Relaxed structures from a DFT study of an adlayer of CH3O on Ir(111)

They can include metastable forms and reference structures, such as a clean host or a free molecule. Learned potentials proposed many of the starting structures, and made any amorphous part.

A slab (C6H18Ir96O6), relaxed in rev-vdW-DF2 with the first 64 atoms held:
126
Lattice="10.9144 0 0 -5.4572 9.4522 0 0 0 27.5" pbc="T T F"
Ir 1.364 0.788 6
Ir 4.093 0.788 6
Ir 6.822 0.788 6
Ir 9.55 0.788 6
Ir 0 3.151 6
Ir 2.729 3.151 6
Ir 5.457 3.151 6
Ir 8.186 3.151 6
Ir -1.364 5.514 6
Ir 1.364 5.514 6
Ir 4.093 5.514 6
Ir 6.822 5.514 6
Ir -2.729 7.877 6
Ir 0 7.877 6
Ir 2.729 7.877 6
Ir 5.457 7.877 6
Ir 0 0 8.228
Ir 2.729 0 8.228
Ir 5.457 0 8.228
Ir 8.186 0 8.228
Ir -1.364 2.363 8.228
Ir 1.364 2.363 8.228
Ir 4.093 2.363 8.228
Ir 6.822 2.363 8.228
Ir -2.729 4.726 8.228
Ir 0 4.726 8.228
Ir 2.729 4.726 8.228
Ir 5.457 4.726 8.228
Ir -4.093 7.089 8.228
Ir -1.364 7.089 8.228
Ir 1.364 7.089 8.228
Ir 4.093 7.089 8.228
Ir 0 1.575 10.456
Ir 2.729 1.575 10.456
Ir 5.457 1.575 10.456
Ir 8.186 1.575 10.456
Ir -1.364 3.938 10.456
Ir 1.364 3.938 10.456
Ir 4.093 3.938 10.456
Ir 6.822 3.938 10.456
Ir -2.729 6.301 10.456
Ir 0 6.301 10.456
Ir 2.729 6.301 10.456
Ir 5.457 6.301 10.456
Ir -4.093 8.665 10.456
Ir -1.364 8.665 10.456
Ir 1.364 8.665 10.456
Ir 4.093 8.665 10.456
Ir 1.364 0.788 12.684
Ir 4.093 0.788 12.684
Ir 6.822 0.788 12.684
Ir 9.55 0.788 12.684
Ir 0 3.151 12.684
Ir 2.729 3.151 12.684
Ir 5.457 3.151 12.684
Ir 8.186 3.151 12.684
Ir -1.364 5.514 12.684
Ir 1.364 5.514 12.684
Ir 4.093 5.514 12.684
Ir 6.822 5.514 12.684
Ir -2.729 7.877 12.684
Ir 0 7.877 12.684
Ir 2.729 7.877 12.684
Ir 5.457 7.877 12.684
Ir 0.006 0.027 14.915
Ir 2.738 0.023 14.915
Ir 5.468 0 14.884
Ir 8.184 0.002 14.903
Ir 1.375 2.36 14.883
Ir 4.087 2.356 14.91
Ir 6.838 2.371 14.939
Ir 9.535 2.35 14.902
Ir -2.711 4.702 14.942
Ir 0 4.728 14.889
Ir 2.709 4.723 14.939
Ir 5.479 4.709 14.911
Ir -4.083 7.093 14.869
Ir -1.341 7.078 14.911
Ir 1.359 7.066 14.947
Ir 4.068 7.073 14.903
Ir 5.487 6.333 17.045
Ir 0.028 1.524 17.084
Ir 5.467 1.557 17.059
Ir -1.375 3.943 17.064
Ir 1.393 3.933 17.057
Ir 4.108 3.945 17.053
Ir -2.747 6.324 17.059
Ir -4.084 8.646 17.064
Ir -1.356 8.655 17.068
Ir 1.352 8.681 17.058
Ir 4.128 8.658 17.052
Ir 2.79 1.543 17.183
Ir 8.19 1.539 17.179
Ir 6.81 3.963 17.18
Ir -0.008 6.326 17.184
Ir 2.773 6.313 17.17
O 0.024 3.099 18.563
O 6.634 4.004 19.15
O -0.059 6.017 19.138
O 2.935 6.372 19.145
O 8.261 1.554 19.159
O 2.745 1.728 19.161
H 4.034 4.608 19.414
H 4.803 1.876 19.548
H 3.742 9.174 19.54
H -3.297 5.793 19.59
H 1.96 9.151 19.595
C 8.305 0.332 19.83
H -1.256 7.573 19.837
C 3.87 1.394 19.931
H -2.346 4.305 19.868
H 2.302 4.522 19.871
C 7.551 4.729 19.925
C 3.18 5.19 19.857
H 4.042 0.301 19.951
C 0.035 3.005 20.001
H 0.513 7.806 20.039
C -0.298 7.055 20.051
H 0.928 2.432 20.286
H -0.889 2.493 20.304
H 0.068 4.03 20.397
H 8.336 0.525 20.919
H 3.461 5.463 20.892
H 3.696 1.754 20.963
H 7.199 4.708 20.973
H -0.353 6.609 21.062

A slab (C6H18Ir96O6), relaxed in rev-vdW-DF2 with the first 64 atoms held:
126
Lattice="10.9144 0 0 -5.4572 9.4522 0 0 0 27.5" pbc="T T F"
Ir 1.364 0.788 6
Ir 4.093 0.788 6
Ir 6.822 0.788 6
Ir 9.55 0.788 6
Ir 0 3.151 6
Ir 2.729 3.151 6
Ir 5.457 3.151 6
Ir 8.186 3.151 6
Ir -1.364 5.514 6
Ir 1.364 5.514 6
Ir 4.093 5.514 6
Ir 6.822 5.514 6
Ir -2.729 7.877 6
Ir 0 7.877 6
Ir 2.729 7.877 6
Ir 5.457 7.877 6
Ir 0 0 8.228
Ir 2.729 0 8.228
Ir 5.457 0 8.228
Ir 8.186 0 8.228
Ir -1.364 2.363 8.228
Ir 1.364 2.363 8.228
Ir 4.093 2.363 8.228
Ir 6.822 2.363 8.228
Ir -2.729 4.726 8.228
Ir 0 4.726 8.228
Ir 2.729 4.726 8.228
Ir 5.457 4.726 8.228
Ir -4.093 7.089 8.228
Ir -1.364 7.089 8.228
Ir 1.364 7.089 8.228
Ir 4.093 7.089 8.228
Ir 0 1.575 10.456
Ir 2.729 1.575 10.456
Ir 5.457 1.575 10.456
Ir 8.186 1.575 10.456
Ir -1.364 3.938 10.456
Ir 1.364 3.938 10.456
Ir 4.093 3.938 10.456
Ir 6.822 3.938 10.456
Ir -2.729 6.301 10.456
Ir 0 6.301 10.456
Ir 2.729 6.301 10.456
Ir 5.457 6.301 10.456
Ir -4.093 8.665 10.456
Ir -1.364 8.665 10.456
Ir 1.364 8.665 10.456
Ir 4.093 8.665 10.456
Ir 1.364 0.788 12.684
Ir 4.093 0.788 12.684
Ir 6.822 0.788 12.684
Ir 9.55 0.788 12.684
Ir 0 3.151 12.684
Ir 2.729 3.151 12.684
Ir 5.457 3.151 12.684
Ir 8.186 3.151 12.684
Ir -1.364 5.514 12.684
Ir 1.364 5.514 12.684
Ir 4.093 5.514 12.684
Ir 6.822 5.514 12.684
Ir -2.729 7.877 12.684
Ir 0 7.877 12.684
Ir 2.729 7.877 12.684
Ir 5.457 7.877 12.684
Ir 0.019 0.023 14.944
Ir 8.19 0.013 14.908
Ir 4.083 2.345 14.924
Ir 6.838 2.348 14.916
Ir 1.372 2.357 14.888
Ir 9.549 2.352 14.894
Ir 0.003 4.735 14.908
Ir 5.466 4.716 14.864
Ir -4.081 7.112 14.904
Ir -1.359 7.078 14.896
Ir 1.353 7.068 14.905
Ir 4.091 7.091 14.866
Ir 0.001 9.442 14.88
Ir 2.715 0.009 14.953
Ir 2.736 4.687 14.962
Ir 8.187 4.686 14.956
Ir 5.472 1.496 17.036
Ir 5.444 6.33 17.029
Ir -0.004 1.549 17.068
Ir -1.398 3.943 17.086
Ir 1.406 3.952 17.084
Ir 4.124 3.974 17.125
Ir 6.803 3.966 17.119
Ir -2.729 6.279 17.057
Ir 2.755 6.305 17.063
Ir -1.333 8.644 17.062
Ir 1.379 8.641 17.06
Ir 4.088 8.626 17.058
Ir 8.16 1.536 17.195
Ir 2.778 1.556 17.174
Ir 0.007 6.316 17.175
Ir -4.084 8.625 17.181
O -0.002 3.178 18.562
O 5.474 3.72 18.794
O 2.563 1.798 19.126
O 8.355 1.589 19.169
O 0.042 6.259 19.163
O -4.084 8.427 19.162
H 5.524 5.683 19.56
H -2.002 6.393 19.599
H -1.105 7.935 19.611
H 4.777 8.464 19.556
H 1.943 9.245 19.674
H 0.185 0.549 19.847
H 4.506 1.549 19.834
C 5.488 4.628 19.898
C -1.016 6.853 19.856
C 5.745 8.903 19.91
C 7.499 0.852 20.002
H 6.483 1.29 20.028
C -0.016 3.258 20.002
H 3.386 0.162 20.102
C 3.462 1.264 20.063
H -0.951 2.793 20.346
H 0.037 4.321 20.268
H 0.868 2.717 20.366
H 6.382 4.414 20.507
H 4.572 4.468 20.489
H -0.834 6.741 20.942
H 7.924 0.868 21.024
H 5.901 8.607 20.965
H 3.193 1.672 21.056

A slab (C7H21Ir96O7), relaxed in rev-vdW-DF2 with the first 64 atoms held:
131
Lattice="10.9144 0 0 -5.4572 9.4522 0 0 0 27.5" pbc="T T F"
Ir 1.364 0.788 6
Ir 4.093 0.788 6
Ir 6.822 0.788 6
Ir 9.55 0.788 6
Ir 0 3.151 6
Ir 2.729 3.151 6
Ir 5.457 3.151 6
Ir 8.186 3.151 6
Ir -1.364 5.514 6
Ir 1.364 5.514 6
Ir 4.093 5.514 6
Ir 6.822 5.514 6
Ir -2.729 7.877 6
Ir 0 7.877 6
Ir 2.729 7.877 6
Ir 5.457 7.877 6
Ir 0 0 8.228
Ir 2.729 0 8.228
Ir 5.457 0 8.228
Ir 8.186 0 8.228
Ir -1.364 2.363 8.228
Ir 1.364 2.363 8.228
Ir 4.093 2.363 8.228
Ir 6.822 2.363 8.228
Ir -2.729 4.726 8.228
Ir 0 4.726 8.228
Ir 2.729 4.726 8.228
Ir 5.457 4.726 8.228
Ir -4.093 7.089 8.228
Ir -1.364 7.089 8.228
Ir 1.364 7.089 8.228
Ir 4.093 7.089 8.228
Ir 0 1.575 10.456
Ir 2.729 1.575 10.456
Ir 5.457 1.575 10.456
Ir 8.186 1.575 10.456
Ir -1.364 3.938 10.456
Ir 1.364 3.938 10.456
Ir 4.093 3.938 10.456
Ir 6.822 3.938 10.456
Ir -2.729 6.301 10.456
Ir 0 6.301 10.456
Ir 2.729 6.301 10.456
Ir 5.457 6.301 10.456
Ir -4.093 8.665 10.456
Ir -1.364 8.665 10.456
Ir 1.364 8.665 10.456
Ir 4.093 8.665 10.456
Ir 1.364 0.788 12.684
Ir 4.093 0.788 12.684
Ir 6.822 0.788 12.684
Ir 9.55 0.788 12.684
Ir 0 3.151 12.684
Ir 2.729 3.151 12.684
Ir 5.457 3.151 12.684
Ir 8.186 3.151 12.684
Ir -1.364 5.514 12.684
Ir 1.364 5.514 12.684
Ir 4.093 5.514 12.684
Ir 6.822 5.514 12.684
Ir -2.729 7.877 12.684
Ir 0 7.877 12.684
Ir 2.729 7.877 12.684
Ir 5.457 7.877 12.684
Ir 0.028 0.017 14.939
Ir 2.73 0.016 14.934
Ir 8.189 0.013 14.907
Ir 9.548 2.348 14.887
Ir 1.379 2.357 14.88
Ir 4.086 2.354 14.909
Ir 6.845 2.369 14.941
Ir -2.711 4.702 14.932
Ir 0.001 4.733 14.886
Ir 2.71 4.726 14.938
Ir 5.484 4.712 14.901
Ir -4.082 7.116 14.899
Ir -1.346 7.083 14.911
Ir 1.357 7.069 14.941
Ir 4.069 7.077 14.899
Ir 0.007 9.451 14.88
Ir 5.466 6.309 17.035
Ir 4.092 8.658 17.041
Ir 0 1.556 17.066
Ir 5.461 1.56 17.056
Ir -1.372 3.944 17.055
Ir 1.388 3.938 17.055
Ir 4.109 3.946 17.051
Ir -2.737 6.302 17.052
Ir -1.34 8.66 17.062
Ir 1.357 8.675 17.053
Ir 8.161 1.54 17.185
Ir 2.786 1.563 17.16
Ir 6.806 3.961 17.174
Ir -0.012 6.328 17.183
Ir 2.766 6.306 17.172
Ir -4.107 8.635 17.18
O 0.015 3.109 18.569
O 8.382 1.602 19.148
O 2.651 1.787 19.115
O -0.082 6.042 19.138
O 6.662 4.052 19.155
O 2.879 6.404 19.151
O -4.075 8.642 19.166
H -3.168 5.821 19.441
H 4.028 4.692 19.522
H 5.611 7.001 19.578
H 4.791 8.586 19.576
H 4.633 1.917 19.736
H -1.254 7.624 19.823
C 5.753 8.079 19.836
H 2.266 9.171 19.763
H 3.864 0.297 19.914
H 6.538 1.059 19.948
H -2.311 4.313 19.872
H 2.273 4.532 19.853
C 7.609 4.792 19.874
C 3.122 5.237 19.893
C 7.611 0.798 20.003
C 3.684 1.387 19.974
C 0.026 3.014 20.007
C -0.288 7.112 20.024
H 0.525 7.858 19.96
H -0.887 2.482 20.305
H 0.927 2.451 20.288
H 0.046 4.039 20.404
H 7.247 4.9 20.914
H 3.306 5.535 20.943
H 5.928 8.17 20.925
H 7.966 0.969 21.037
H 3.385 1.644 21.008
H -0.313 6.7 21.05

A slab (C7H21Ir96O7), relaxed in rev-vdW-DF2 with the first 64 atoms held:
131
Lattice="10.9144 0 0 -5.4572 9.4522 0 0 0 27.5" pbc="T T F"
Ir 1.364 0.788 6
Ir 4.093 0.788 6
Ir 6.822 0.788 6
Ir 9.55 0.788 6
Ir 0 3.151 6
Ir 2.729 3.151 6
Ir 5.457 3.151 6
Ir 8.186 3.151 6
Ir -1.364 5.514 6
Ir 1.364 5.514 6
Ir 4.093 5.514 6
Ir 6.822 5.514 6
Ir -2.729 7.877 6
Ir 0 7.877 6
Ir 2.729 7.877 6
Ir 5.457 7.877 6
Ir 0 0 8.228
Ir 2.729 0 8.228
Ir 5.457 0 8.228
Ir 8.186 0 8.228
Ir -1.364 2.363 8.228
Ir 1.364 2.363 8.228
Ir 4.093 2.363 8.228
Ir 6.822 2.363 8.228
Ir -2.729 4.726 8.228
Ir 0 4.726 8.228
Ir 2.729 4.726 8.228
Ir 5.457 4.726 8.228
Ir -4.093 7.089 8.228
Ir -1.364 7.089 8.228
Ir 1.364 7.089 8.228
Ir 4.093 7.089 8.228
Ir 0 1.575 10.456
Ir 2.729 1.575 10.456
Ir 5.457 1.575 10.456
Ir 8.186 1.575 10.456
Ir -1.364 3.938 10.456
Ir 1.364 3.938 10.456
Ir 4.093 3.938 10.456
Ir 6.822 3.938 10.456
Ir -2.729 6.301 10.456
Ir 0 6.301 10.456
Ir 2.729 6.301 10.456
Ir 5.457 6.301 10.456
Ir -4.093 8.665 10.456
Ir -1.364 8.665 10.456
Ir 1.364 8.665 10.456
Ir 4.093 8.665 10.456
Ir 1.364 0.788 12.684
Ir 4.093 0.788 12.684
Ir 6.822 0.788 12.684
Ir 9.55 0.788 12.684
Ir 0 3.151 12.684
Ir 2.729 3.151 12.684
Ir 5.457 3.151 12.684
Ir 8.186 3.151 12.684
Ir -1.364 5.514 12.684
Ir 1.364 5.514 12.684
Ir 4.093 5.514 12.684
Ir 6.822 5.514 12.684
Ir -2.729 7.877 12.684
Ir 0 7.877 12.684
Ir 2.729 7.877 12.684
Ir 5.457 7.877 12.684
Ir 0.016 0.027 14.941
Ir 2.718 0.014 14.949
Ir 5.452 0.003 14.879
Ir 8.184 0.02 14.908
Ir 1.374 2.357 14.885
Ir 4.073 2.363 14.95
Ir 6.833 2.377 14.944
Ir 9.546 2.352 14.887
Ir -2.699 4.71 14.9
Ir 0.009 4.734 14.886
Ir 2.714 4.698 14.94
Ir 5.445 4.705 14.889
Ir -4.078 7.11 14.892
Ir -1.365 7.071 14.949
Ir 1.351 7.08 14.903
Ir 4.116 7.077 14.903
Ir 5.415 6.324 17.048
Ir -0.013 1.556 17.065
Ir 5.468 1.552 17.061
Ir -1.363 3.94 17.054
Ir 6.835 3.922 17.062
Ir 1.38 3.959 17.066
Ir -2.706 6.302 17.066
Ir 2.739 6.322 17.058
Ir 4.075 8.642 17.061
Ir -1.339 8.665 17.066
Ir 1.365 8.665 17.057
Ir 8.159 1.536 17.192
Ir 2.764 1.554 17.173
Ir 4.104 3.953 17.174
Ir 0.016 6.345 17.193
Ir -4.107 8.647 17.171
O -0.016 3.161 18.574
O 6.91 5.471 18.58
O 2.509 1.69 19.126
O 8.353 1.647 19.168
O 4.3 4.053 19.154
O 0.012 6.116 19.168
O -4.148 8.436 19.15
H 4.701 8.469 19.477
H 3.275 5.826 19.567
H 0.102 0.546 19.823
H 6.466 2.287 19.801
H 2.345 4.32 19.837
H 1.204 7.708 19.802
H 3.476 0.011 19.87
H 6.764 0.524 19.926
H 4.435 1.544 19.893
C 3.354 4.762 19.907
H -0.563 7.966 19.941
C 5.662 8.9 19.87
C 3.427 1.107 20.015
C 7.239 1.521 20.015
C -0.073 3.192 20.013
C 7.14 5.379 19.994
C 0.239 7.205 20.023
H 8.09 4.847 20.162
H -0.989 2.665 20.315
H -0.092 4.248 20.317
H 0.825 2.68 20.388
H 6.3 4.824 20.436
H 7.199 6.403 20.39
H 5.777 8.585 20.926
H 3.075 1.31 21.045
H 3.683 4.757 20.965
H 7.59 1.653 21.057
H 0.266 6.824 21.061

A slab (C7H21Ir96O7), relaxed in rev-vdW-DF2 with the first 64 atoms held:
131
Lattice="10.9144 0 0 -5.4572 9.4522 0 0 0 27.5" pbc="T T F"
Ir 1.364 0.788 6
Ir 4.093 0.788 6
Ir 6.822 0.788 6
Ir 9.55 0.788 6
Ir 0 3.151 6
Ir 2.729 3.151 6
Ir 5.457 3.151 6
Ir 8.186 3.151 6
Ir -1.364 5.514 6
Ir 1.364 5.514 6
Ir 4.093 5.514 6
Ir 6.822 5.514 6
Ir -2.729 7.877 6
Ir 0 7.877 6
Ir 2.729 7.877 6
Ir 5.457 7.877 6
Ir 0 0 8.228
Ir 2.729 0 8.228
Ir 5.457 0 8.228
Ir 8.186 0 8.228
Ir -1.364 2.363 8.228
Ir 1.364 2.363 8.228
Ir 4.093 2.363 8.228
Ir 6.822 2.363 8.228
Ir -2.729 4.726 8.228
Ir 0 4.726 8.228
Ir 2.729 4.726 8.228
Ir 5.457 4.726 8.228
Ir -4.093 7.089 8.228
Ir -1.364 7.089 8.228
Ir 1.364 7.089 8.228
Ir 4.093 7.089 8.228
Ir 0 1.575 10.456
Ir 2.729 1.575 10.456
Ir 5.457 1.575 10.456
Ir 8.186 1.575 10.456
Ir -1.364 3.938 10.456
Ir 1.364 3.938 10.456
Ir 4.093 3.938 10.456
Ir 6.822 3.938 10.456
Ir -2.729 6.301 10.456
Ir 0 6.301 10.456
Ir 2.729 6.301 10.456
Ir 5.457 6.301 10.456
Ir -4.093 8.665 10.456
Ir -1.364 8.665 10.456
Ir 1.364 8.665 10.456
Ir 4.093 8.665 10.456
Ir 1.364 0.788 12.684
Ir 4.093 0.788 12.684
Ir 6.822 0.788 12.684
Ir 9.55 0.788 12.684
Ir 0 3.151 12.684
Ir 2.729 3.151 12.684
Ir 5.457 3.151 12.684
Ir 8.186 3.151 12.684
Ir -1.364 5.514 12.684
Ir 1.364 5.514 12.684
Ir 4.093 5.514 12.684
Ir 6.822 5.514 12.684
Ir -2.729 7.877 12.684
Ir 0 7.877 12.684
Ir 2.729 7.877 12.684
Ir 5.457 7.877 12.684
Ir 0.02 0.021 14.935
Ir 2.723 0.014 14.942
Ir 8.188 0.011 14.909
Ir 1.378 2.358 14.882
Ir 4.086 2.351 14.91
Ir 6.845 2.364 14.94
Ir 9.547 2.352 14.887
Ir -2.712 4.699 14.933
Ir 0.001 4.735 14.886
Ir 2.71 4.723 14.937
Ir 5.485 4.706 14.9
Ir -4.084 7.116 14.897
Ir -1.348 7.082 14.91
Ir 1.359 7.068 14.941
Ir 4.071 7.074 14.895
Ir 0.006 9.45 14.879
Ir -2.734 6.296 17.046
Ir 5.468 6.303 17.03
Ir 4.103 8.646 17.043
Ir 0.004 1.553 17.066
Ir 5.462 1.557 17.056
Ir -1.371 3.945 17.059
Ir 1.388 3.942 17.059
Ir 4.106 3.942 17.053
Ir -1.337 8.662 17.061
Ir 1.362 8.675 17.053
Ir 8.169 1.535 17.184
Ir 2.781 1.561 17.171
Ir 6.805 3.958 17.177
Ir -0.009 6.334 17.183
Ir 2.77 6.304 17.17
Ir -4.09 8.631 17.171
O 0.011 3.144 18.569
O 8.413 1.597 19.144
O 2.608 1.75 19.132
O -0.077 6.084 19.142
O 2.913 6.418 19.148
O -4.032 8.458 19.149
O 6.649 3.992 19.154
H 4.068 4.709 19.518
H 7.49 5.868 19.563
H 4.844 8.236 19.58
H 4.574 2.02 19.774
H -1.306 7.643 19.782
H 2.241 9.196 19.783
H 3.926 0.347 19.928
H 0.067 0.418 19.87
H 6.546 1.119 19.934
H -2.364 4.458 19.879
H 2.32 4.558 19.888
C 7.504 4.808 19.916
C 3.172 5.26 19.9
C 5.752 8.79 19.917
C 7.611 0.83 20.005
C 3.665 1.42 19.996
C 0.012 3.138 20.01
C -0.331 7.16 20.009
H 0.464 7.925 19.952
H -0.895 2.611 20.336
H 0.921 2.612 20.333
H 0.012 4.185 20.342
H 3.379 5.572 20.942
H 7.96 1.008 21.04
H 3.339 1.642 21.03
H 7.146 4.786 20.962
H -0.367 6.76 21.041
H 5.964 8.506 20.966

A slab (C7H21Ir96O7), relaxed in rev-vdW-DF2 with the first 64 atoms held:
131
Lattice="10.9144 0 0 -5.4572 9.4522 0 0 0 27.5" pbc="T T F"
Ir 1.364 0.788 6
Ir 4.093 0.788 6
Ir 6.822 0.788 6
Ir 9.55 0.788 6
Ir 0 3.151 6
Ir 2.729 3.151 6
Ir 5.457 3.151 6
Ir 8.186 3.151 6
Ir -1.364 5.514 6
Ir 1.364 5.514 6
Ir 4.093 5.514 6
Ir 6.822 5.514 6
Ir -2.729 7.877 6
Ir 0 7.877 6
Ir 2.729 7.877 6
Ir 5.457 7.877 6
Ir 0 0 8.228
Ir 2.729 0 8.228
Ir 5.457 0 8.228
Ir 8.186 0 8.228
Ir -1.364 2.363 8.228
Ir 1.364 2.363 8.228
Ir 4.093 2.363 8.228
Ir 6.822 2.363 8.228
Ir -2.729 4.726 8.228
Ir 0 4.726 8.228
Ir 2.729 4.726 8.228
Ir 5.457 4.726 8.228
Ir -4.093 7.089 8.228
Ir -1.364 7.089 8.228
Ir 1.364 7.089 8.228
Ir 4.093 7.089 8.228
Ir 0 1.575 10.456
Ir 2.729 1.575 10.456
Ir 5.457 1.575 10.456
Ir 8.186 1.575 10.456
Ir -1.364 3.938 10.456
Ir 1.364 3.938 10.456
Ir 4.093 3.938 10.456
Ir 6.822 3.938 10.456
Ir -2.729 6.301 10.456
Ir 0 6.301 10.456
Ir 2.729 6.301 10.456
Ir 5.457 6.301 10.456
Ir -4.093 8.665 10.456
Ir -1.364 8.665 10.456
Ir 1.364 8.665 10.456
Ir 4.093 8.665 10.456
Ir 1.364 0.788 12.684
Ir 4.093 0.788 12.684
Ir 6.822 0.788 12.684
Ir 9.55 0.788 12.684
Ir 0 3.151 12.684
Ir 2.729 3.151 12.684
Ir 5.457 3.151 12.684
Ir 8.186 3.151 12.684
Ir -1.364 5.514 12.684
Ir 1.364 5.514 12.684
Ir 4.093 5.514 12.684
Ir 6.822 5.514 12.684
Ir -2.729 7.877 12.684
Ir 0 7.877 12.684
Ir 2.729 7.877 12.684
Ir 5.457 7.877 12.684
Ir 0.028 0.017 14.939
Ir 2.73 0.016 14.933
Ir 8.189 0.013 14.907
Ir 9.548 2.349 14.887
Ir 1.379 2.357 14.88
Ir 4.086 2.354 14.909
Ir 6.845 2.369 14.941
Ir -2.711 4.702 14.932
Ir 0.001 4.733 14.886
Ir 2.71 4.726 14.938
Ir 5.484 4.712 14.901
Ir -4.082 7.116 14.899
Ir -1.346 7.083 14.911
Ir 1.357 7.069 14.941
Ir 4.068 7.077 14.899
Ir 0.007 9.451 14.88
Ir 5.466 6.31 17.034
Ir 4.092 8.658 17.042
Ir 0 1.556 17.066
Ir 5.462 1.56 17.056
Ir -1.372 3.944 17.055
Ir 1.388 3.938 17.055
Ir 4.109 3.946 17.051
Ir -2.738 6.302 17.052
Ir -1.341 8.66 17.062
Ir 1.357 8.675 17.054
Ir 8.161 1.54 17.185
Ir 2.786 1.563 17.16
Ir 6.806 3.961 17.174
Ir -0.012 6.328 17.182
Ir 2.766 6.306 17.173
Ir -4.107 8.636 17.18
O 0.015 3.11 18.568
O 8.383 1.604 19.148
O 2.649 1.787 19.115
O -0.081 6.042 19.137
O 6.663 4.053 19.155
O 2.877 6.402 19.152
O -4.076 8.641 19.166
H -3.167 5.823 19.437
H 4.034 4.696 19.523
H 5.605 7.003 19.576
H 4.789 8.589 19.575
H 4.628 1.925 19.748
H -1.251 7.623 19.829
C 5.75 8.08 19.836
H 2.265 9.176 19.771
H 3.869 0.299 19.906
H 6.534 1.063 19.937
H -2.312 4.315 19.873
H 2.281 4.527 19.851
C 7.609 4.795 19.873
C 3.126 5.236 19.893
C 7.607 0.804 20.003
C 3.682 1.386 19.975
C 0.027 3.017 20.006
C -0.284 7.113 20.024
H 0.528 7.859 19.954
H -0.885 2.484 20.306
H 0.928 2.455 20.288
H 0.045 4.042 20.402
H 7.246 4.906 20.913
H 3.306 5.534 20.943
H 5.925 8.17 20.925
H 7.954 0.983 21.038
H 3.376 1.632 21.01
H -0.301 6.701 21.051

A slab (C8H24Ir96O8), relaxed in rev-vdW-DF2 with the first 64 atoms held:
136
Lattice="10.9144 0 0 -5.4572 9.4522 0 0 0 27.5" pbc="T T F"
Ir 1.364 0.788 6
Ir 4.093 0.788 6
Ir 6.822 0.788 6
Ir 9.55 0.788 6
Ir 0 3.151 6
Ir 2.729 3.151 6
Ir 5.457 3.151 6
Ir 8.186 3.151 6
Ir -1.364 5.514 6
Ir 1.364 5.514 6
Ir 4.093 5.514 6
Ir 6.822 5.514 6
Ir -2.729 7.877 6
Ir 0 7.877 6
Ir 2.729 7.877 6
Ir 5.457 7.877 6
Ir 0 0 8.228
Ir 2.729 0 8.228
Ir 5.457 0 8.228
Ir 8.186 0 8.228
Ir -1.364 2.363 8.228
Ir 1.364 2.363 8.228
Ir 4.093 2.363 8.228
Ir 6.822 2.363 8.228
Ir -2.729 4.726 8.228
Ir 0 4.726 8.228
Ir 2.729 4.726 8.228
Ir 5.457 4.726 8.228
Ir -4.093 7.089 8.228
Ir -1.364 7.089 8.228
Ir 1.364 7.089 8.228
Ir 4.093 7.089 8.228
Ir 0 1.575 10.456
Ir 2.729 1.575 10.456
Ir 5.457 1.575 10.456
Ir 8.186 1.575 10.456
Ir -1.364 3.938 10.456
Ir 1.364 3.938 10.456
Ir 4.093 3.938 10.456
Ir 6.822 3.938 10.456
Ir -2.729 6.301 10.456
Ir 0 6.301 10.456
Ir 2.729 6.301 10.456
Ir 5.457 6.301 10.456
Ir -4.093 8.665 10.456
Ir -1.364 8.665 10.456
Ir 1.364 8.665 10.456
Ir 4.093 8.665 10.456
Ir 1.364 0.788 12.684
Ir 4.093 0.788 12.684
Ir 6.822 0.788 12.684
Ir 9.55 0.788 12.684
Ir 0 3.151 12.684
Ir 2.729 3.151 12.684
Ir 5.457 3.151 12.684
Ir 8.186 3.151 12.684
Ir -1.364 5.514 12.684
Ir 1.364 5.514 12.684
Ir 4.093 5.514 12.684
Ir 6.822 5.514 12.684
Ir -2.729 7.877 12.684
Ir 0 7.877 12.684
Ir 2.729 7.877 12.684
Ir 5.457 7.877 12.684
Ir 1.369 2.387 14.906
Ir 6.827 2.362 14.886
Ir -0.016 4.719 14.885
Ir 2.753 4.72 14.887
Ir 5.466 4.695 14.944
Ir 8.185 4.695 14.946
Ir -4.086 7.104 14.914
Ir -1.338 7.084 14.935
Ir 1.371 7.117 14.905
Ir 4.076 7.082 14.938
Ir -2.71 9.438 14.893
Ir -0.007 9.447 14.888
Ir 2.743 9.449 14.884
Ir 5.447 9.436 14.893
Ir 4.102 2.345 14.974
Ir 9.552 2.345 14.977
Ir 0.001 1.573 17.067
Ir 2.744 1.578 17.069
Ir 5.448 1.563 17.069
Ir 8.213 1.565 17.071
Ir 1.371 3.915 17.055
Ir -2.73 6.299 17.052
Ir -0.006 6.313 17.062
Ir 2.749 6.315 17.066
Ir 5.476 6.301 17.054
Ir -4.084 8.608 17.078
Ir 1.373 8.651 17.065
Ir -1.353 3.939 17.174
Ir 4.099 3.935 17.171
Ir 6.829 3.965 17.167
Ir -1.377 8.642 17.172
Ir 4.127 8.638 17.166
O 6.832 0.749 18.583
O 1.372 0.8 18.604
O 1.373 5.592 18.579
O 6.827 3.717 19.128
O -1.105 4.093 19.153
O 3.855 4.094 19.15
O -1.303 8.787 19.171
O 4.052 8.788 19.166
H -0.944 2.05 19.605
H 3.686 2.052 19.604
H -1.312 6.763 19.725
H 4.061 6.764 19.724
H 7.74 5.437 19.844
H 5.934 5.451 19.834
H -2.868 7.619 19.91
H 5.616 7.622 19.911
C 6.832 0.63 20.015
C 1.371 0.915 20.032
C -1.306 3.006 20.026
C 4.049 3.007 20.025
C 6.831 4.826 19.988
C 1.373 5.773 20.002
C -1.768 7.738 19.983
C 4.515 7.741 19.982
H 1.369 6.853 20.218
H 5.918 0.089 20.299
H 7.744 0.085 20.298
H 1.371 1.982 20.3
H 5.115 2.876 20.266
H 8.541 2.877 20.262
H 0.464 0.432 20.419
H 2.278 0.431 20.42
H 6.835 1.644 20.436
H 0.466 5.295 20.399
H 2.283 5.302 20.398
H -0.753 3.218 20.963
H 3.493 3.221 20.96
H 6.823 4.451 21.031
H -1.512 7.981 21.035
H 4.258 7.986 21.032
